Relaxed surfaces of KNbO3 (R3m)

Miller indices refer to the conventional cell with roughly a = 5.7 Å, c = 7.0 Å. A slab's termination, or an adsorbate's site, needn't be the most stable one. Unless it was free, the lattice is the bulk crystal's, which may come from another functional.

A (11-20) slab (6 K, 6 Nb and 18 O atoms), relaxed in r2SCAN:
30
Lattice="4.022 0 0 0.0217 5.6956 0 0 0 32.5819" pbc="T T F"
O 1.961 4.058 7.929
K 4.003 5.627 8.796
O 3.971 2.611 9.233
Nb 2.003 2.972 9.322
O 1.951 1.132 10.441
O 1.975 4.112 10.753
Nb 2.073 0.111 12.01
O 3.973 5.637 12.046
K 4.024 2.872 12.086
O 1.96 1.429 13.362
O 1.971 4.256 13.509
K 0.002 0.053 14.856
O 3.961 2.797 14.878
Nb 2.069 2.974 14.88
O 1.958 1.345 16.264
O 1.969 4.192 16.318
Nb 2.058 0.126 17.702
K 0.013 2.9 17.726
O 3.972 5.644 17.704
O 1.96 1.408 19.073
O 1.971 4.277 19.22
K 4.013 0.024 20.496
O 3.962 2.789 20.536
Nb 2.084 2.959 20.572
O 1.964 1.265 21.829
O 1.962 3.98 22.141
Nb 1.993 0.124 23.26
O 3.981 5.458 23.348
K 3.992 2.78 23.786
O 1.95 1.21 24.653
